Relaxed structures from a DFT study of interstitial N at the metastable form of the coincidence interface of Al3Sc(111) with N-terminated wurtzite AlN(000-1)

They can include metastable forms and reference structures, such as a clean host or a free molecule. Learned potentials proposed many of the starting structures, and made any amorphous part.

A slab (Al133N52Sc27, net moment 6.4 μB), relaxed in r2SCAN with the first 42 atoms held:
212
Lattice="11.5584 0 0 -5.7792 10.0099 0 0 0 37.69" pbc="T T F"
N 8.051 0.807 13.53
N -0.331 1.564 13.531
Al 9.42 2.101 13.467
N 8.975 3.933 13.534
N 4.977 0.054 13.588
N 2.796 2.352 13.649
N 5.889 3.166 13.575
N 0.543 4.616 13.584
N 3.635 5.432 13.571
N -1.694 6.969 13.589
N 1.389 7.705 13.645
N 4.478 8.525 13.577
N -3.926 9.286 13.589
N 6.724 6.248 13.651
Al 3.196 0.533 14.184
Al 6.301 1.373 14.181
Al 0.986 2.839 14.209
Al 4.128 3.683 14.192
Al 7.207 4.435 14.203
Al -1.216 5.163 14.187
Al 1.875 5.885 14.189
Al 4.902 6.737 14.185
Al -3.457 7.501 14.184
Al -0.384 8.271 14.18
Al 2.717 9.033 14.196
Al 5.828 9.775 14.185
Al -2.169 7.077 16.733
Al -3.611 9.604 16.727
Al -0.705 9.588 16.729
Al 6.504 2.029 16.802
Al 0.692 2.117 16.83
Sc 3.564 2.085 16.826
Al 5.026 4.549 16.766
Al 7.94 4.536 16.832
Al -0.761 4.61 16.803
Al 2.16 4.64 16.764
Sc 6.538 7.043 16.824
Sc 0.753 7.132 16.829
Al 3.672 7.075 16.76
Al 2.222 9.6 16.828
Al 5.111 9.616 16.797
Sc 9.395 2.08 16.916
N 3.198 0.554 6.544
N 4.085 3.643 6.545
N 1.854 5.941 6.533
N 4.967 6.724 6.53
N -3.483 7.487 6.541
N -0.365 8.261 6.516
N 6.309 1.329 6.574
N 0.962 2.856 6.583
N 7.196 4.409 6.554
N -1.252 5.179 6.564
N 2.741 9.024 6.563
N 5.851 9.809 6.61
Al 5.029 0.026 6.841
N 9.419 2.099 6.815
Al 5.916 3.112 6.847
Al 6.714 6.16 6.841
Al 1.36 7.717 6.84
Al 8.048 0.839 6.881
Al -0.337 1.578 6.859
Al 2.699 2.369 6.866
Al 8.923 3.894 6.875
Al 0.566 4.626 6.855
Al 3.63 5.482 6.856
Al -1.658 7.022 6.862
Al 4.569 8.515 6.857
Al -3.977 9.303 6.875
N 4.936 0.043 8.813
Al 9.422 2.098 8.834
N 2.792 2.341 8.802
N 5.837 3.15 8.815
N 0.511 4.691 8.812
N 3.633 5.411 8.812
N 6.748 6.256 8.802
N -1.718 6.963 8.803
N 1.418 7.742 8.802
N 4.48 8.498 8.817
N -3.879 9.272 8.813
N 8.064 0.775 8.894
N 8.979 3.939 8.889
N -0.345 1.583 8.961
Al 6.271 1.337 9.193
Al 0.992 2.881 9.189
Al 7.176 4.444 9.197
Al 1.855 5.953 9.242
Al 4.96 6.719 9.237
Al -0.37 8.262 9.203
Al 5.856 9.772 9.174
Al 3.2 0.556 9.297
Al 4.088 3.634 9.293
Al -1.241 5.194 9.294
Al -3.473 7.487 9.295
Al 2.731 9.001 9.297
N 3.183 0.561 11.219
N 6.267 1.346 11.158
N 1.024 2.882 11.163
N 4.081 3.641 11.211
N 7.169 4.451 11.165
N -1.224 5.204 11.202
N 1.858 5.946 11.189
N 4.962 6.716 11.187
N -3.472 7.485 11.217
N -0.366 8.26 11.178
N 2.722 8.992 11.211
N 5.866 9.747 11.151
Al 8.03 0.788 11.546
Al -0.317 1.566 11.465
N 9.406 2.105 11.457
Al 4.971 0.05 11.642
Al 5.87 3.144 11.64
Al 8.954 3.954 11.553
Al 3.633 5.437 11.647
Al 4.512 8.511 11.646
Al 2.766 2.36 11.68
Al 0.544 4.647 11.654
Al 6.729 6.225 11.667
Al -1.689 6.982 11.663
Al 1.393 7.72 11.667
Al -3.933 9.282 11.658
Sc 0.757 0.441 19.227
Al 3.627 0.398 19.17
Sc 6.516 0.378 19.221
Al 9.42 0.395 19.204
Al -0.712 2.944 19.206
Al 2.159 2.945 19.174
Al 5.071 2.906 19.155
Al 7.926 2.907 19.206
Sc -2.197 5.431 19.223
Al 0.717 5.419 19.154
Sc 3.619 5.42 19.227
Al 6.493 5.392 19.174
Al -3.596 7.937 19.171
Al -0.732 7.923 19.171
Al 2.206 7.92 19.174
Al 5.073 7.933 19.153
Al -0.703 1.249 21.568
Al 5.065 1.242 21.562
Al 7.952 1.24 21.564
Al 2.18 1.252 21.567
Sc 6.502 3.746 21.553
Al -2.164 3.76 21.566
Sc 0.732 3.761 21.552
Al 3.619 3.755 21.567
Al 5.066 6.247 21.564
Al -3.609 6.255 21.561
Al -0.718 6.258 21.555
Al 2.183 6.253 21.56
Sc 3.632 8.749 21.551
Al -5.038 8.761 21.562
Sc -2.158 8.755 21.551
Al 0.733 8.753 21.559
Al 0.735 2.079 23.924
Sc 3.625 2.081 23.95
Al 6.51 2.08 23.919
Sc 9.402 2.084 23.93
Al -0.712 4.587 23.922
Al 2.178 4.588 23.921
Al 5.073 4.581 23.924
Al 7.956 4.582 23.922
Al -2.157 7.093 23.927
Sc 0.728 7.088 23.93
Al 3.629 7.08 23.913
Sc 6.519 7.085 23.936
Al -3.592 9.588 23.933
Al -0.719 9.586 23.926
Al 2.172 9.59 23.915
Al 5.076 9.589 23.922
Sc 0.735 0.41 26.295
Al 3.63 0.402 26.336
Sc 6.508 0.413 26.255
Al 9.397 0.431 26.285
Al -0.714 2.92 26.288
Al 2.177 2.916 26.302
Al 5.083 2.911 26.31
Al 7.958 2.918 26.3
Sc -2.149 5.424 26.26
Al 0.731 5.429 26.302
Sc 3.641 5.419 26.276
Al 6.526 5.418 26.313
Al -3.581 7.93 26.322
Al -0.718 7.922 26.332
Al 2.158 7.915 26.274
Al 5.081 7.921 26.281
Al 8.019 1.272 28.635
Al 9.37 3.743 28.605
Sc 0.714 3.761 28.647
Al 2.245 6.202 28.601
Sc 3.606 8.737 28.569
Al -0.701 1.234 28.671
Al 2.146 1.239 28.692
Al 5.15 1.196 28.749
Sc 6.488 3.737 28.69
Al 3.633 3.764 28.666
Al -3.575 6.246 28.68
Al 5.08 6.246 28.691
Al -0.73 6.269 28.714
Al 0.735 8.714 28.652
Al -5.047 8.773 28.716
Sc -2.179 8.779 28.807
Al 0.964 7.033 30.805
Al 9.548 2.246 30.913
Al 0.753 2.09 31.036
Sc 3.624 2.087 30.968
Al 2.275 4.604 31.003
Al 8.293 4.692 30.998
Al 3.686 7.122 31.034
Sc 6.64 7.062 31.045
Al 5.016 9.644 31.042
Sc 2.033 9.78 31.049
Al 4.961 4.712 31.09
Al -3.846 9.747 31.152

A slab (Al133N53Sc27, net moment 3.5 μB), relaxed in r2SCAN with the first 42 atoms held:
213
Lattice="11.5584 0 0 -5.7792 10.0099 0 0 0 37.69" pbc="T T F"
N 8.051 0.807 13.53
N -0.331 1.564 13.531
Al 9.42 2.101 13.467
N 8.975 3.933 13.534
N 4.977 0.054 13.588
N 2.796 2.352 13.649
N 5.889 3.166 13.575
N 0.543 4.616 13.584
N 3.635 5.432 13.571
N -1.694 6.969 13.589
N 1.389 7.705 13.645
N 4.478 8.525 13.577
N -3.926 9.286 13.589
N 6.724 6.248 13.651
Al 3.196 0.533 14.184
Al 6.301 1.373 14.181
Al 0.986 2.839 14.209
Al 4.128 3.683 14.192
Al 7.207 4.435 14.203
Al -1.216 5.163 14.187
Al 1.875 5.885 14.189
Al 4.902 6.737 14.185
Al -3.457 7.501 14.184
Al -0.384 8.271 14.18
Al 2.717 9.033 14.196
Al 5.828 9.775 14.185
Al -2.169 7.077 16.733
Al -3.611 9.604 16.727
Al -0.705 9.588 16.729
Al 6.504 2.029 16.802
Al 0.692 2.117 16.83
Sc 3.564 2.085 16.826
Al 5.026 4.549 16.766
Al 7.94 4.536 16.832
Al -0.761 4.61 16.803
Al 2.16 4.64 16.764
Sc 6.538 7.043 16.824
Sc 0.753 7.132 16.829
Al 3.672 7.075 16.76
Al 2.222 9.6 16.828
Al 5.111 9.616 16.797
Sc 9.395 2.08 16.916
N 2.73 9.384 4.193
N 2.654 9.623 5.26
N 3.211 0.571 6.546
N 6.258 1.351 6.472
N 1.852 5.884 6.485
N 4.982 6.665 6.458
N -0.424 8.261 6.469
N 5.886 9.819 6.511
N 0.966 2.839 6.596
N 4.074 3.653 6.553
N 7.222 4.373 6.641
N -1.232 5.203 6.639
N -3.522 7.486 6.557
Al 5.028 0.027 6.835
N 9.454 2.144 6.814
Al 0.534 4.609 6.839
Al 3.611 5.495 6.838
Al 6.709 6.115 6.842
Al 7.959 1.153 6.922
Al -0.321 1.57 6.881
Al 2.702 2.377 6.878
Al 5.883 3.125 6.853
Al 8.991 3.963 6.909
Al -1.703 6.979 6.864
Al 1.069 7.409 6.926
Al 4.944 8.371 6.936
Al -3.939 9.324 6.867
N 1.412 7.747 8.75
N 4.937 0.047 8.805
N 8.051 0.754 8.785
N 2.793 2.336 8.813
N 5.826 3.126 8.824
N 0.54 4.664 8.85
N 3.648 5.402 8.817
N 6.752 6.259 8.813
N -1.726 7 8.832
N 4.482 8.507 8.755
N -3.894 9.28 8.81
N -0.332 1.563 8.938
Al 9.445 2.094 8.908
N 8.978 3.906 8.975
Al 6.252 1.33 9.225
Al 0.999 2.874 9.206
Al 7.171 4.431 9.171
Al -1.227 5.199 9.22
Al 1.876 5.922 9.232
Al 4.961 6.692 9.24
Al -0.39 8.279 9.235
Al 5.866 9.782 9.236
Al 3.2 0.556 9.299
Al 4.086 3.631 9.301
Al -3.475 7.491 9.306
Al 2.727 8.996 9.271
N 3.187 0.555 11.221
N 6.282 1.336 11.16
N 1.023 2.866 11.178
N 4.081 3.637 11.219
N 7.156 4.451 11.163
N -1.217 5.21 11.181
N 1.864 5.955 11.183
N 4.959 6.726 11.182
N -3.475 7.489 11.227
N -0.355 8.264 11.187
N 2.724 8.993 11.176
N 5.863 9.742 11.167
N 9.408 2.082 11.427
Al -0.306 1.562 11.515
Al 8.958 3.954 11.48
Al 8.03 0.775 11.589
Al 5.872 3.148 11.642
Al 0.539 4.649 11.632
Al 3.633 5.436 11.646
Al 4.972 0.047 11.655
Al 2.768 2.356 11.686
Al 6.73 6.222 11.664
Al -1.687 6.972 11.652
Al 1.396 7.715 11.678
Al 4.51 8.506 11.663
Al -3.925 9.276 11.67
Sc 0.758 0.44 19.225
Al 3.628 0.398 19.17
Sc 6.516 0.378 19.221
Al 9.42 0.394 19.204
Al -0.712 2.942 19.206
Al 2.159 2.945 19.175
Al 5.07 2.906 19.156
Al 7.927 2.906 19.206
Sc -2.196 5.431 19.22
Al 0.718 5.42 19.154
Sc 3.62 5.42 19.228
Al 6.493 5.392 19.174
Al -3.596 7.936 19.171
Al -0.731 7.923 19.17
Al 2.206 7.92 19.174
Al 5.073 7.933 19.153
Al -0.715 6.259 21.55
Sc -2.157 8.755 21.55
Al -0.702 1.248 21.566
Al 5.065 1.242 21.566
Al 7.952 1.239 21.564
Al 2.182 1.253 21.567
Sc 6.502 3.746 21.556
Al -2.164 3.756 21.561
Sc 0.733 3.761 21.552
Al 3.619 3.754 21.57
Al 5.065 6.247 21.564
Al -3.611 6.255 21.555
Al 2.183 6.253 21.562
Sc 3.632 8.748 21.552
Al -5.038 8.762 21.56
Al 0.734 8.753 21.56
Al 0.739 2.075 23.916
Al 6.507 2.08 23.923
Sc 9.401 2.084 23.927
Al -0.71 4.587 23.914
Al 2.182 4.588 23.923
Al 5.071 4.578 23.928
Al 7.951 4.581 23.916
Al -2.157 7.094 23.916
Sc 0.728 7.088 23.932
Al 3.628 7.079 23.918
Sc 6.517 7.084 23.929
Al -3.592 9.592 23.925
Al -0.716 9.59 23.924
Al 2.172 9.591 23.917
Al 5.076 9.589 23.921
Sc 3.628 2.083 23.962
Sc -2.153 5.429 26.219
Sc 0.742 0.409 26.288
Al 3.634 0.405 26.345
Sc 6.506 0.412 26.26
Al 9.401 0.439 26.287
Al -0.7 2.919 26.273
Al 2.18 2.919 26.317
Al 5.091 2.915 26.348
Al 7.938 2.918 26.295
Al 0.734 5.425 26.303
Sc 3.634 5.419 26.284
Al 6.514 5.4 26.309
Al -3.578 7.941 26.299
Al -0.719 7.93 26.323
Al 2.157 7.914 26.285
Al 5.092 7.91 26.284
Al 9.394 3.676 28.484
Al -0.675 1.216 28.646
Al 8.026 1.262 28.638
Al 2.238 6.212 28.621
Al -0.687 6.291 28.639
Al 7.925 6.284 28.558
Sc 3.622 8.743 28.566
Al 2.166 1.239 28.693
Sc 0.702 3.761 28.668
Al 3.641 3.772 28.69
Al 5.077 6.236 28.704
Al 0.749 8.72 28.666
Al -5.032 8.772 28.711
Al 5.161 1.208 28.77
Sc 6.54 3.761 28.825
Sc -2.163 8.769 28.81
Al -2.301 5.213 30.67
Al 9.575 2.263 30.828
Al 0.926 7.019 30.828
Al 0.758 2.067 31.032
Sc 3.622 2.1 30.991
Al 2.241 4.613 31.019
Sc 6.706 6.992 31.003
Al 3.69 7.144 31.035
Al 5.048 9.601 31.024
Sc 2.069 9.767 31.055
Al 4.88 4.734 31.154
Al -3.831 9.721 31.155

A slab (Al133N52Sc27, net moment 6.4 μB), relaxed in r2SCAN with the first 42 atoms held:
212
Lattice="11.5584 0 0 -5.7792 10.0099 0 0 0 37.69" pbc="T T F"
N 8.051 0.807 13.53
N -0.331 1.564 13.531
Al 9.42 2.101 13.467
N 8.975 3.933 13.534
N 4.977 0.054 13.588
N 2.796 2.352 13.649
N 5.889 3.166 13.575
N 0.543 4.616 13.584
N 3.635 5.432 13.571
N -1.694 6.969 13.589
N 1.389 7.705 13.645
N 4.478 8.525 13.577
N -3.926 9.286 13.589
N 6.724 6.248 13.651
Al 3.196 0.533 14.184
Al 6.301 1.373 14.181
Al 0.986 2.839 14.209
Al 4.128 3.683 14.192
Al 7.207 4.435 14.203
Al -1.216 5.163 14.187
Al 1.875 5.885 14.189
Al 4.902 6.737 14.185
Al -3.457 7.501 14.184
Al -0.384 8.271 14.18
Al 2.717 9.033 14.196
Al 5.828 9.775 14.185
Al -2.169 7.077 16.733
Al -3.611 9.604 16.727
Al -0.705 9.588 16.729
Al 6.504 2.029 16.802
Al 0.692 2.117 16.83
Sc 3.564 2.085 16.826
Al 5.026 4.549 16.766
Al 7.94 4.536 16.832
Al -0.761 4.61 16.803
Al 2.16 4.64 16.764
Sc 6.538 7.043 16.824
Sc 0.753 7.132 16.829
Al 3.672 7.075 16.76
Al 2.222 9.6 16.828
Al 5.111 9.616 16.797
Sc 9.395 2.08 16.916
N 3.196 0.553 6.541
N 4.085 3.639 6.54
N 1.853 5.941 6.535
N 4.969 6.725 6.521
N -3.484 7.487 6.541
N -0.368 8.263 6.5
N 6.309 1.327 6.578
N 0.961 2.852 6.561
N 7.193 4.41 6.557
N -1.258 5.18 6.559
N 2.745 9.027 6.561
N 5.85 9.807 6.612
Al 5.028 0.025 6.836
N 9.42 2.102 6.814
Al 5.917 3.107 6.847
Al 6.7 6.166 6.834
Al 4.576 8.5 6.849
Al 8.048 0.843 6.88
Al -0.337 1.575 6.854
Al 2.695 2.367 6.86
Al 8.92 3.898 6.875
Al 0.532 4.596 6.861
Al 3.68 5.48 6.859
Al -1.658 7.024 6.856
Al 1.348 7.759 6.85
Al -3.978 9.301 6.875
N 4.936 0.04 8.812
Al 9.424 2.097 8.832
N 2.79 2.34 8.796
N 5.833 3.155 8.815
N 0.523 4.701 8.8
N 3.609 5.41 8.803
N 6.754 6.253 8.804
N -1.718 6.964 8.8
N 1.424 7.727 8.793
N 4.478 8.507 8.818
N -3.879 9.272 8.813
N 8.064 0.774 8.894
N 8.982 3.939 8.889
N -0.342 1.587 8.959
Al 6.269 1.338 9.184
Al 0.996 2.879 9.193
Al 7.176 4.446 9.198
Al 4.96 6.723 9.205
Al -0.373 8.26 9.201
Al 5.854 9.774 9.172
Al 3.2 0.554 9.295
Al 4.082 3.632 9.291
Al -1.241 5.198 9.289
Al 1.855 5.952 9.288
Al -3.473 7.486 9.294
Al 2.736 9.002 9.296
N 3.182 0.562 11.218
N 6.267 1.346 11.154
N 1.024 2.885 11.161
N 4.08 3.643 11.209
N 7.17 4.45 11.165
N -1.221 5.203 11.197
N 1.856 5.947 11.206
N 4.96 6.714 11.173
N -3.471 7.486 11.218
N -0.364 8.259 11.175
N 2.718 8.99 11.21
N 5.867 9.748 11.151
Al 8.029 0.789 11.544
Al -0.317 1.566 11.466
N 9.406 2.105 11.457
Al 4.971 0.051 11.64
Al 5.87 3.143 11.638
Al 8.954 3.954 11.552
Al 4.513 8.51 11.64
Al 2.767 2.36 11.682
Al 0.541 4.645 11.664
Al 3.639 5.438 11.652
Al 6.727 6.225 11.66
Al -1.689 6.982 11.662
Al 1.392 7.724 11.679
Al -3.933 9.283 11.657
Sc 0.758 0.441 19.226
Al 3.628 0.398 19.171
Sc 6.516 0.378 19.221
Al 9.42 0.395 19.204
Al -0.712 2.942 19.206
Al 2.159 2.945 19.175
Al 5.07 2.906 19.156
Al 7.926 2.907 19.206
Sc -2.196 5.431 19.22
Al 0.718 5.42 19.154
Sc 3.619 5.42 19.228
Al 6.492 5.393 19.174
Al -3.597 7.937 19.17
Al -0.731 7.923 19.171
Al 2.206 7.92 19.174
Al 5.073 7.933 19.153
Al -0.715 6.26 21.55
Al -0.702 1.249 21.566
Al 5.064 1.242 21.566
Al 7.951 1.24 21.564
Al 2.182 1.254 21.568
Sc 6.502 3.747 21.557
Al -2.164 3.757 21.561
Sc 0.732 3.762 21.552
Al 3.618 3.754 21.571
Al 5.064 6.247 21.564
Al -3.611 6.256 21.555
Al 2.183 6.254 21.562
Sc 3.632 8.749 21.553
Al -5.039 8.763 21.56
Sc -2.158 8.755 21.55
Al 0.733 8.754 21.56
Al 0.739 2.076 23.917
Al 6.506 2.08 23.923
Sc 9.4 2.084 23.927
Al -0.711 4.587 23.914
Al 2.182 4.588 23.923
Al 5.07 4.579 23.929
Al 7.951 4.582 23.916
Al -2.157 7.095 23.916
Sc 0.728 7.089 23.933
Al 3.628 7.079 23.918
Sc 6.517 7.084 23.929
Al -3.593 9.593 23.926
Al -0.717 9.59 23.924
Al 2.171 9.592 23.918
Al 5.076 9.59 23.921
Sc 3.627 2.083 23.962
Sc -2.153 5.43 26.22
Sc 0.741 0.41 26.288
Al 3.634 0.406 26.345
Sc 6.506 0.413 26.261
Al 9.4 0.439 26.287
Al -0.7 2.92 26.273
Al 2.18 2.919 26.317
Al 5.091 2.916 26.349
Al 7.938 2.919 26.295
Al 0.733 5.426 26.304
Sc 3.633 5.42 26.284
Al 6.514 5.4 26.309
Al -3.578 7.941 26.299
Al -0.719 7.931 26.324
Al 2.156 7.914 26.286
Al 5.092 7.911 26.284
Al 9.393 3.676 28.484
Al -0.675 1.217 28.646
Al 8.025 1.262 28.637
Al 2.237 6.213 28.622
Al -0.686 6.292 28.639
Al 7.925 6.284 28.558
Sc 3.622 8.743 28.566
Al 2.166 1.24 28.694
Sc 0.701 3.761 28.669
Al 3.64 3.773 28.69
Al 5.077 6.236 28.703
Al 0.748 8.72 28.665
Al -5.032 8.772 28.711
Al 5.161 1.209 28.771
Sc 6.54 3.762 28.826
Sc -2.164 8.77 28.811
Al -2.3 5.214 30.669
Al 9.575 2.263 30.828
Al 0.924 7.02 30.828
Al 0.757 2.067 31.033
Sc 3.62 2.101 30.991
Al 2.239 4.613 31.021
Sc 6.704 6.992 31.003
Al 3.689 7.145 31.035
Al 5.048 9.601 31.024
Sc 2.067 9.768 31.054
Al 4.878 4.735 31.154
Al -3.832 9.722 31.156

A slab (Al133N53Sc27, net moment 6.4 μB), relaxed in r2SCAN with the first 42 atoms held:
213
Lattice="11.5584 0 0 -5.7792 10.0099 0 0 0 37.69" pbc="T T F"
N 8.051 0.807 13.53
N -0.331 1.564 13.531
Al 9.42 2.101 13.467
N 8.975 3.933 13.534
N 4.977 0.054 13.588
N 2.796 2.352 13.649
N 5.889 3.166 13.575
N 0.543 4.616 13.584
N 3.635 5.432 13.571
N -1.694 6.969 13.589
N 1.389 7.705 13.645
N 4.478 8.525 13.577
N -3.926 9.286 13.589
N 6.724 6.248 13.651
Al 3.196 0.533 14.184
Al 6.301 1.373 14.181
Al 0.986 2.839 14.209
Al 4.128 3.683 14.192
Al 7.207 4.435 14.203
Al -1.216 5.163 14.187
Al 1.875 5.885 14.189
Al 4.902 6.737 14.185
Al -3.457 7.501 14.184
Al -0.384 8.271 14.18
Al 2.717 9.033 14.196
Al 5.828 9.775 14.185
Al -2.169 7.077 16.733
Al -3.611 9.604 16.727
Al -0.705 9.588 16.729
Al 6.504 2.029 16.802
Al 0.692 2.117 16.83
Sc 3.564 2.085 16.826
Al 5.026 4.549 16.766
Al 7.94 4.536 16.832
Al -0.761 4.61 16.803
Al 2.16 4.64 16.764
Sc 6.538 7.043 16.824
Sc 0.753 7.132 16.829
Al 3.672 7.075 16.76
Al 2.222 9.6 16.828
Al 5.111 9.616 16.797
Sc 9.395 2.08 16.916
N 3.197 0.56 6.543
N 4.081 3.641 6.536
N 1.849 5.937 6.541
N 4.965 6.726 6.502
N -3.476 7.491 6.543
N -0.372 8.258 6.521
N 6.308 1.322 6.554
N 0.954 2.855 6.591
N 7.194 4.409 6.556
N -1.257 5.18 6.567
N 2.743 9.026 6.562
N 5.851 9.805 6.617
Al 5.026 0.026 6.837
N 9.418 2.099 6.815
Al -1.645 6.962 6.844
Al 4.573 8.498 6.846
Al 8.044 0.843 6.875
Al -0.339 1.572 6.86
Al 2.689 2.372 6.864
Al 5.875 3.063 6.859
Al 9.017 3.919 6.876
Al 0.475 4.614 6.85
Al 3.677 5.483 6.854
Al 6.685 6.227 6.853
Al 1.35 7.754 6.86
Al -3.972 9.305 6.879
N 4.939 0.047 8.812
Al 9.409 2.093 8.834
N 2.799 2.338 8.799
N 5.852 3.176 8.799
N 0.547 4.694 8.817
N 3.613 5.412 8.801
N 6.763 6.225 8.794
N -1.725 6.995 8.815
N 1.421 7.724 8.798
N 4.48 8.504 8.818
N -3.885 9.273 8.816
N 8.06 0.767 8.89
N 8.933 3.927 8.889
N -0.351 1.591 8.968
Al 6.275 1.336 9.184
Al 0.999 2.884 9.185
Al -1.245 5.202 9.197
Al 4.957 6.719 9.204
Al -0.378 8.264 9.207
Al 5.85 9.776 9.172
Al 3.201 0.551 9.296
Al 4.082 3.639 9.288
Al 7.175 4.444 9.29
Al 1.855 5.946 9.293
Al -3.468 7.489 9.297
Al 2.735 8.998 9.296
N 3.183 0.56 11.218
N 6.266 1.353 11.15
N 1.027 2.88 11.163
N 4.085 3.642 11.204
N 7.165 4.452 11.203
N -1.225 5.2 11.16
N 1.861 5.949 11.211
N 4.964 6.714 11.17
N -3.479 7.484 11.22
N -0.361 8.263 11.181
N 2.719 8.991 11.21
N 5.865 9.748 11.152
Al 8.03 0.79 11.545
Al -0.317 1.567 11.459
N 9.405 2.106 11.457
Al 4.971 0.051 11.641
Al 8.966 3.957 11.552
Al 0.534 4.645 11.644
Al -1.687 6.975 11.644
Al 4.513 8.511 11.639
Al 2.766 2.359 11.68
Al 5.865 3.14 11.658
Al 3.638 5.439 11.653
Al 6.725 6.234 11.682
Al 1.392 7.724 11.68
Al -3.935 9.283 11.657
Sc 0.758 0.441 19.226
Al 3.628 0.398 19.171
Sc 6.517 0.376 19.223
Al 9.421 0.396 19.205
Al -0.713 2.942 19.206
Al 2.158 2.944 19.174
Al 5.071 2.906 19.157
Al 7.926 2.906 19.208
Sc -2.195 5.431 19.218
Al 0.718 5.421 19.154
Sc 3.618 5.421 19.226
Al 6.493 5.392 19.175
Al -3.596 7.938 19.169
Al -0.731 7.924 19.171
Al 2.205 7.92 19.175
Al 5.073 7.933 19.153
Al -0.713 6.262 21.549
Al -0.702 1.246 21.57
Al 5.07 1.241 21.564
Al 7.949 1.24 21.569
Al 2.181 1.254 21.562
Sc 6.5 3.744 21.564
Al -2.166 3.755 21.562
Sc 0.732 3.761 21.553
Al 3.619 3.757 21.564
Al 5.065 6.247 21.56
Al -3.609 6.253 21.551
Al 2.183 6.255 21.564
Sc 3.63 8.75 21.555
Al -5.04 8.764 21.556
Sc -2.158 8.759 21.552
Al 0.734 8.754 21.564
Al 0.738 2.072 23.918
Sc 3.62 2.083 23.934
Al 6.503 2.078 23.938
Sc 9.394 2.082 23.935
Al -0.711 4.583 23.907
Al 2.185 4.586 23.922
Al 5.065 4.582 23.93
Al 7.95 4.582 23.921
Al -2.158 7.099 23.908
Sc 0.729 7.091 23.944
Al 3.632 7.083 23.921
Sc 6.519 7.087 23.912
Al -3.6 9.595 23.924
Al -0.715 9.599 23.938
Al 2.173 9.595 23.93
Al 5.071 9.588 23.926
Sc -2.131 5.45 26.189
Sc 0.745 0.403 26.292
Al 3.633 0.422 26.343
Sc 6.513 0.411 26.296
Al 9.412 0.423 26.293
Al -0.694 2.922 26.27
Al 2.205 2.91 26.315
Al 0.752 5.417 26.299
Sc 3.627 5.419 26.286
Al 6.517 5.375 26.309
Al -3.582 7.928 26.3
Al -0.72 7.948 26.332
Al 2.167 7.911 26.308
Al 5.107 7.888 26.285
Al 5.101 2.934 26.352
Al 7.911 2.941 26.358
Al -2.167 3.752 28.438
Al 2.261 6.204 28.632
Al 7.906 6.191 28.554
Al -0.682 6.284 28.629
Sc 3.655 8.71 28.573
Al -0.686 1.22 28.656
Al 2.159 1.235 28.694
Al 8.053 1.227 28.688
Al 5.059 1.267 28.674
Sc 0.725 3.764 28.657
Al 3.721 3.774 28.719
Al 5.136 6.119 28.721
Al -5.028 8.751 28.707
Al 0.76 8.779 28.724
Sc -2.185 8.754 28.805
Sc 6.818 3.489 29.889
N 7.842 1.79 30.578
Al -2.22 5.271 30.674
Al 0.893 7.033 30.815
Al 9.616 2.469 30.853
Sc 3.599 2.107 31.008
Al 2.186 4.614 31.019
Sc 6.692 6.985 30.999
Al 3.681 7.137 30.999
Al 5.082 9.608 31.036
Al 0.699 2.064 31.067
Al -3.825 9.725 31.154
Sc 2.174 9.866 31.162
Al 4.764 4.788 31.372
